Relaxed surfaces of K3TaNb2B6O18 (P-1)

Miller indices refer to the conventional cell with roughly a = 8.8 Å, b = 8.8 Å, c = 6.3 Å, alpha = 103.3°, beta = 62.5°, gamma = 120.0°. A slab's termination, or an adsorbate's site, needn't be the most stable one. Unless it was free, the lattice is the bulk crystal's, which may come from another functional.

A (001) slab (24 B, 12 K, 8 Nb, 72 O and 4 Ta atoms), relaxed in r2SCAN:
120
Lattice="8.7803 0 0 0.0001 15.2079 0 0 0 26.8217" pbc="T T F"
K 0.007 5.032 8.211
K 4.373 7.611 8.235
K 4.38 12.715 8.212
O 2.079 6.173 9.338
O 6.769 6.321 9.262
O 4.303 10.309 9.328
O 4.285 0.197 9.449
O 6.477 3.598 9.372
O 4.256 5.289 9.404
B 7.293 7.58 9.421
O 6.448 8.648 9.44
O 6.813 11.403 9.402
O 6.432 13.72 9.437
O 2.066 1.038 9.546
O 6.87 1.261 9.514
B 7.337 2.53 9.463
O 8.678 2.789 9.466
O 2.377 3.834 9.51
B 2.907 5.078 9.451
O 8.646 7.745 9.466
O 2.439 8.874 9.465
B 2.942 10.145 9.467
O 2.132 11.23 9.512
B 7.314 12.679 9.477
O 2.472 13.915 9.485
B 2.936 15.205 9.505
O 8.651 12.893 9.559
Nb 5.845 5.031 10.535
Nb 5.871 0.018 10.595
Ta 1.462 2.5 10.638
Nb 1.449 7.611 10.608
Ta 5.878 10.158 10.574
Nb 1.449 12.696 10.643
O 7.454 4.859 11.639
B 4.388 2.527 11.732
O 4.861 3.822 11.692
B 0.027 5.04 11.746
O 5.322 6.59 11.658
O 3.068 7.322 11.707
B 4.409 7.608 11.686
O 4.824 8.911 11.705
O 7.431 9.907 11.733
B 0.001 10.145 11.745
O 5.237 11.63 11.685
B 8.767 -0.001 11.757
O 0.414 1.298 11.782
O 5.273 1.494 11.77
O 3.045 2.307 11.798
O 0.867 3.982 11.844
O 0.523 6.319 11.751
O 0.864 9.076 11.755
O 0.482 11.412 11.817
B 4.369 12.698 11.766
O 4.861 13.966 11.778
O 0.904 14.191 11.79
O 7.431 14.921 11.769
O 3.029 12.461 11.854
K 7.307 2.555 13.406
K 2.933 5.047 13.408
K 7.329 7.58 13.403
K 2.915 10.163 13.418
K 7.311 12.696 13.414
K 2.937 15.188 13.416
O 7.199 0.228 15.024
O 1.049 1.237 15.04
O 0.559 3.552 15.032
O 5.383 3.777 15.044
O 7.215 5.283 14.968
O 0.982 6.331 15.005
O 0.597 13.761 14.978
B 5.856 0.008 15.09
O 4.971 1.041 15.052
B 1.477 2.537 15.065
O 2.812 2.823 15.053
B 5.875 5.045 15.056
O 5.007 6.113 15.136
B 1.462 7.598 15.077
O 2.813 7.836 15.089
O 0.599 8.668 15.067
O 5.42 8.833 15.117
B 5.835 10.135 15.136
O 7.176 10.421 15.115
O 0.941 11.424 15.071
B 1.437 12.703 15.076
O 5.383 13.921 15.13
O 4.922 11.154 15.164
O 2.79 12.884 15.183
Ta 0.001 0.036 16.184
Nb 4.372 2.517 16.227
Nb 0.014 5.047 16.179
Ta 4.366 7.585 16.248
Nb 0.014 10.133 16.214
Nb 4.399 12.712 16.287
O 3.374 1.275 17.307
O 8.178 1.498 17.276
B 7.308 2.539 17.316
O 7.772 3.828 17.336
O 1.592 4.851 17.263
B 2.93 5.064 17.345
O 8.112 6.514 17.31
O 7.867 13.909 17.311
B 2.906 0.005 17.359
O 5.959 2.338 17.373
O 3.812 4.023 17.385
O 3.43 6.34 17.42
B 7.302 7.598 17.354
O 7.805 8.869 17.357
O 3.796 9.096 17.382
O 1.598 9.999 17.355
B 2.951 10.163 17.401
O 5.988 12.455 17.417
B 7.337 12.665 17.371
O 3.767 14.145 17.45
O 1.566 14.954 17.356
O 5.941 7.435 17.493
O 8.165 11.57 17.484
O 3.475 11.422 17.56
K 5.864 5.028 18.61
K 5.87 10.132 18.587
K 1.457 12.712 18.611

A (001) slab (12 B, 6 K, 4 Nb, 36 O and 2 Ta atoms), relaxed in r2SCAN with the first 18 atoms held:
60
Lattice="8.7803 0 0 4.3901 7.604 0 0 0 25.1585" pbc="T T F"
Nb 2.926 0 10.592
Ta 7.317 2.535 10.595
Nb 2.927 5.07 10.599
B 8.779 0.002 11.728
O 1.341 0.271 11.739
O 7.874 1.029 11.743
O 3.953 1.238 11.739
B 4.392 2.535 11.728
O 5.734 2.804 11.743
O 3.488 3.563 11.748
O 8.342 3.77 11.743
B 8.779 5.067 11.728
O 10.121 5.337 11.747
O 7.875 6.096 11.739
O 3.951 6.309 11.747
K 1.467 2.538 13.411
K 5.853 5.07 13.411
K 10.239 7.601 13.411
K 4.382 2.533 8.239
K 8.783 5.077 8.239
K 4.395 7.598 8.238
O 6.403 1.256 9.349
O 2.267 1.434 9.334
O 8.881 2.382 9.349
O 10.787 3.785 9.343
O 6.667 3.966 9.349
O 4.499 4.914 9.343
O 6.404 6.316 9.334
O 11.055 6.509 9.343
O 8.888 7.458 9.334
B 5.855 0.003 9.396
B 10.24 2.534 9.396
B 5.855 5.067 9.396
O 3.472 1.252 14.706
O 8.13 1.433 14.712
O 5.959 2.378 14.709
O 7.864 3.785 14.701
O 3.74 3.972 14.707
O 10.35 4.919 14.701
O 12.254 6.325 14.712
O 8.123 6.502 14.698
O 5.955 7.453 14.711
B 2.925 0 14.759
B 7.316 2.534 14.762
B 2.927 5.07 14.761
Ta 8.779 0.001 15.985
Nb 4.39 2.535 15.998
Nb 8.779 5.069 15.99
O 7.195 0.198 17.033
O 5.012 1.065 17.035
O 0.961 1.274 17.035
O 2.803 2.731 17.029
O 9.404 3.6 17.024
O 5.351 3.811 17.031
O 7.193 5.265 17.023
O 5.01 6.135 17.033
O 9.74 6.348 17.021
B 5.857 0.003 17.061
B 1.46 2.531 17.061
B 5.849 5.074 17.061
